Relaxed surfaces of Hf11N12 (P-1)

Miller indices refer to the conventional cell with roughly a = 6.3 Å, b = 7.1 Å, c = 7.1 Å, alpha = 95.6°, beta = 102.9°, gamma = 116.6°. A slab's termination, or an adsorbate's site, needn't be the most stable one. Unless it was free, the lattice is the bulk crystal's, which may come from another functional.

A (001) slab (22 Hf and 24 N atoms), relaxed in PBEsol:
46
Lattice="6.3462 0 0 3.1741 6.331 0 0 0 26.4023" pbc="T T F"
N 4.76 4.76 7.418
N 1.59 1.596 7.574
N 4.761 1.588 7.569
N 7.931 4.76 7.57
Hf 3.197 3.199 7.725
Hf 6.323 3.199 7.733
Hf 3.198 6.32 7.737
Hf 6.325 6.316 7.738
N 3.23 0.041 9.818
N 6.291 0.038 9.819
N 3.118 3.148 9.795
N 6.406 3.153 9.813
Hf 1.582 1.485 9.863
Hf 4.764 1.705 9.859
Hf 7.936 4.76 9.856
Hf 3.203 3.207 11.986
Hf 6.325 3.2 12.017
Hf 3.202 6.32 12.023
Hf 6.331 6.328 12.022
N 1.598 1.605 12.112
N 4.762 1.591 12.113
N 7.939 4.762 12.116
N 4.765 4.765 12.175
N 3.179 3.179 14.227
N 3.172 0.008 14.291
N 6.353 0.022 14.289
N 6.351 3.182 14.286
Hf 1.613 1.616 14.38
Hf 4.742 1.624 14.379
Hf 4.74 4.737 14.416
Hf 7.964 4.744 14.385
Hf 3.188 0.128 16.539
Hf 6.354 3.184 16.547
Hf 3.18 6.239 16.543
N 1.54 1.572 16.584
N 4.825 1.575 16.583
N 4.826 4.796 16.607
N 7.884 4.791 16.589
Hf 1.619 1.628 18.665
Hf 4.745 1.624 18.665
Hf 4.747 4.745 18.677
Hf 7.967 4.744 18.67
N 3.18 0.017 18.828
N 6.354 0.025 18.833
N 6.359 3.184 18.832
N 3.184 3.184 18.984

A (21-1) slab (55 Hf and 60 N atoms), relaxed in PBEsol:
115
Lattice="9.5186 0 0 -3.1512 12.6824 0 0 0 24.1477" pbc="T T F"
N 4.754 4.736 7.403
N 4.747 1.588 7.544
N 4.776 11.124 7.543
Hf 9.5 0.042 7.602
N 1.581 1.602 7.563
N 7.938 1.642 7.563
N 1.593 4.769 7.565
N 7.932 4.788 7.556
N -1.704 7.833 7.617
N 1.715 7.831 7.564
N 4.774 7.94 7.578
N -1.686 11.213 7.601
N 1.713 11.222 7.627
Hf 6.349 0.069 7.711
Hf 0.004 3.215 7.723
Hf 3.206 3.193 7.737
Hf 6.305 3.219 7.726
Hf 3.224 6.279 7.732
Hf 0.002 6.438 7.679
Hf 3.113 9.517 7.671
Hf 6.433 9.507 7.677
Hf 0.021 12.644 7.697
Hf 6.303 6.287 7.75
N 9.502 0 9.696
Hf 1.524 8.016 9.747
N 3.173 0.023 9.818
N 6.339 0.017 9.833
N 3.119 3.14 9.827
N 0.016 3.201 9.845
N 6.385 3.159 9.795
N 0 6.358 9.804
N 3.132 6.405 9.831
N 6.393 6.412 9.844
Hf 4.747 7.892 9.85
Hf -1.51 8.021 9.821
N 3.188 9.534 9.8
N 6.346 9.521 9.799
Hf -1.56 11.102 9.842
Hf 1.544 11.061 9.831
Hf 1.529 1.544 9.899
Hf 7.989 1.567 9.918
Hf 4.765 1.655 9.856
Hf 1.645 4.79 9.859
Hf 7.888 4.777 9.855
N 0.008 9.558 9.931
Hf 4.796 11.14 9.859
Hf 6.283 3.26 11.961
N 1.597 7.915 12.01
Hf 3.097 0.005 12.062
Hf 6.409 0.043 12.085
N 4.745 1.601 12.089
N 1.648 1.674 12.084
N 7.873 1.659 12.081
Hf -0.02 3.126 12.074
Hf 3.238 3.266 12.058
N 1.576 4.767 12.08
N 4.758 4.815 12.138
N 7.946 4.787 12.094
Hf 6.31 6.324 12.07
Hf 0.044 6.406 12.077
Hf 3.177 6.365 12.074
N -1.591 7.943 12.054
N 4.779 7.963 12.068
Hf 3.117 9.464 12.09
Hf 6.375 9.604 12.074
N -1.518 11.071 12.067
N 1.61 11.13 12.059
N 4.706 11.056 12.063
Hf 0.072 9.47 12.187
N 6.347 3.173 14.217
Hf -1.635 11.164 14.23
Hf 4.826 11.186 14.248
N 3.167 0.031 14.315
N 6.333 0.025 14.33
Hf 1.559 1.59 14.289
Hf 7.915 1.628 14.306
Hf 4.811 1.67 14.317
N 0.008 3.209 14.349
N 3.167 3.197 14.348
Hf 7.865 4.709 14.327
Hf 1.608 4.839 14.298
N -0.038 6.318 14.304
N 3.223 6.325 14.316
N 6.355 6.373 14.344
Hf 4.71 7.941 14.289
Hf -1.533 7.954 14.293
N 6.339 9.529 14.303
N 3.236 9.59 14.321
Hf 1.59 11.076 14.292
Hf 4.831 4.714 14.401
N -0.03 9.571 14.353
N 0.004 0.048 14.451
Hf 0.051 6.443 16.398
Hf 3.131 6.452 16.416
Hf 0.05 9.511 16.422
Hf 3.149 9.538 16.411
Hf 6.351 9.515 16.425
Hf 0.006 12.661 16.437
Hf 0.006 0.006 16.546
Hf 6.334 0.087 16.451
N 4.641 1.509 16.521
N 8.041 1.517 16.547
Hf -0.078 3.223 16.471
Hf 3.242 3.214 16.477
N 8.059 4.898 16.531
Hf 6.353 6.292 16.469
N 1.579 1.606 16.605
N 1.581 4.79 16.569
N 4.639 4.899 16.583
N -1.578 7.942 16.592
N 4.762 7.961 16.583
N -1.583 11.089 16.584
N 1.608 11.142 16.604
N 4.774 11.128 16.585
N 1.601 7.994 16.745

A (1-20) slab (33 Hf and 36 N atoms), relaxed in PBEsol:
69
Lattice="7.0942 0 0 3.5286 10.875 0 0 0 25.2119" pbc="T T F"
N 6.9 8.62 7.563
Hf 4.977 9.295 7.726
N 9.96 9.95 7.779
Hf 7.875 10.433 8.001
N 2.106 0.321 8.088
Hf 7.098 1.045 8.427
N 4.953 1.67 8.385
N 7.805 3.084 8.493
Hf 2.823 2.33 8.697
N 3.546 4.381 8.941
Hf 5.697 3.667 8.982
Hf 8.484 4.993 9.236
N 6.37 5.736 9.252
Hf 4.209 6.38 9.473
N 9.198 7.085 9.533
Hf 7.11 7.783 9.468
N 4.965 8.575 9.747
Hf 9.884 9.154 9.83
N 7.79 9.958 10.071
Hf 5.634 10.695 10.314
N 7.093 0.395 10.419
Hf 5.053 1.161 10.614
N 2.898 1.827 10.734
N 5.604 3.263 11.029
Hf 3.451 3.907 11.207
N 8.505 4.675 11.288
Hf 6.417 5.29 11.494
N 4.251 6.015 11.529
Hf 9.234 6.783 11.823
N 7.066 7.419 11.785
Hf 4.912 8.125 12.016
N 9.935 8.834 12.051
Hf 7.842 9.455 12.299
N 5.678 10.185 12.46
Hf 0 0 12.606
N 4.944 0.69 12.752
Hf 2.781 1.42 12.913
N 0.688 2.041 13.161
Hf 5.711 2.75 13.196
N 3.557 3.456 13.426
Hf 1.389 4.093 13.389
N 6.371 4.86 13.683
Hf 4.206 5.585 13.718
N 2.118 6.2 13.923
Hf 7.172 6.968 14.005
N 5.019 7.613 14.183
N 7.725 9.048 14.478
Hf 5.57 9.714 14.598
N 3.53 10.48 14.793
Hf 4.988 0.181 14.898
N 2.833 0.917 15.141
Hf 0.739 1.721 15.382
N 5.658 2.3 15.465
Hf 3.513 3.092 15.744
N 1.424 3.79 15.678
Hf 6.414 4.495 15.739
N 4.253 5.139 15.96
Hf 2.139 5.882 15.976
Hf 4.926 7.208 16.23
N 7.077 6.494 16.271
Hf 7.8 8.545 16.515
N 2.818 7.791 16.719
N 5.67 9.205 16.827
Hf 3.525 9.83 16.785
N 8.517 10.554 17.124
Hf 2.748 0.442 17.21
N 0.663 0.925 17.433
Hf 5.646 1.58 17.486
N 3.723 2.255 17.649
